Relaxed surfaces of CoNi (R-3m)

Miller indices refer to the conventional cell with roughly a = 2.5 Å, c = 12.2 Å. A slab's termination, or an adsorbate's site, needn't be the most stable one. Unless it was free, the lattice is the bulk crystal's, which may come from another functional.

A (0001) slab (4 Co and 4 Ni atoms, net moment 10.3 μB), relaxed in r2SCAN with the first 4 atoms held:
8
Lattice="2.4522 0 0 -1.2261 2.1237 0 0 0 28.2651" pbc="T T F"
Ni 0 1.416 11.08
Co 0 0 13.115
Ni 1.226 0.708 15.15
Co 0 1.416 17.185
Ni 0 0 7.042
Co 1.226 0.708 9.035
Ni 0 0 19.227
Co 1.226 0.708 21.225

A (01-12) slab (7 Co and 7 Ni atoms, net moment 17.9 μB), relaxed in r2SCAN:
14
Lattice="2.4522 0 0 0 4.3093 0 0 0 26.0547" pbc="T T F"
Ni 0 1.468 7.035
Co 1.226 3.627 7.067
Ni 1.226 0.748 9.012
Co 0 2.894 9.001
Ni 0 0.062 11.018
Co 1.226 2.217 11.025
Co 0 1.518 13.027
Ni 1.226 3.673 13.027
Co 1.226 0.819 15.03
Ni 0 2.975 15.037
Ni 1.226 2.288 17.043
Co 0 0.143 17.053
Ni 0 1.569 19.02
Co 1.226 3.719 18.988

A (02-21) slab (20 Co and 20 Ni atoms, net moment 51.9 μB), relaxed in r2SCAN:
40
Lattice="2.4522 0 0 0 16.3416 0 0 0 24.5984" pbc="T T F"
Co 0 16.281 7.125
Ni 0 6.038 7.631
Ni 1.226 14.23 7.593
Co 0 12.168 8.118
Co 1.226 4.019 8.155
Ni 0 1.917 8.523
Ni 1.226 10.086 8.601
Co 0 8.002 9.071
Co 1.226 16.171 9.128
Ni 1.226 5.92 9.677
Ni 0 14.065 9.688
Co 0 3.799 10.193
Co 1.226 11.971 10.161
Ni 1.226 1.723 10.676
Ni 0 9.889 10.701
Co 1.226 7.808 11.239
Co 0 15.972 11.252
Ni 0 5.712 11.782
Ni 1.226 13.88 11.795
Co 1.226 3.627 12.306
Co 0 11.795 12.292
Ni 0 1.542 12.803
Ni 1.226 9.71 12.816
Co 1.226 15.791 13.346
Co 0 7.614 13.359
Ni 1.226 5.533 13.897
Ni 0 13.699 13.922
Co 0 3.45 14.438
Co 1.226 11.622 14.406
Ni 1.226 1.357 14.911
Ni 0 9.501 14.921
Co 1.226 7.419 15.528
Co 0 15.592 15.471
Ni 0 5.336 15.997
Ni 1.226 13.505 16.076
Co 0 11.402 16.443
Co 1.226 3.254 16.481
Ni 0 1.192 17.005
Ni 1.226 9.384 16.967
Co 1.226 15.482 17.474

A (01-15) slab (7 Co and 7 Ni atoms, net moment 18.2 μB), relaxed in r2SCAN with the first 6 atoms held:
14
Lattice="2.4522 0 0 1.2261 5.3938 0 0 0 24.4361" pbc="T T F"
Ni 2.452 1.82 10.215
Co 1.226 3.82 11.016
Ni 1.226 0.426 11.817
Co 2.452 2.426 12.619
Ni 1.226 4.426 13.42
Co 1.226 1.033 14.221
Ni 2.452 4.658 7.105
Co 2.452 1.194 7.873
Ni 1.226 3.199 8.559
Co 2.452 5.194 9.411
Ni 2.452 3.033 15.021
Co 1.226 5.085 15.846
Ni 1.226 1.63 16.627
Co 2.452 3.625 17.287
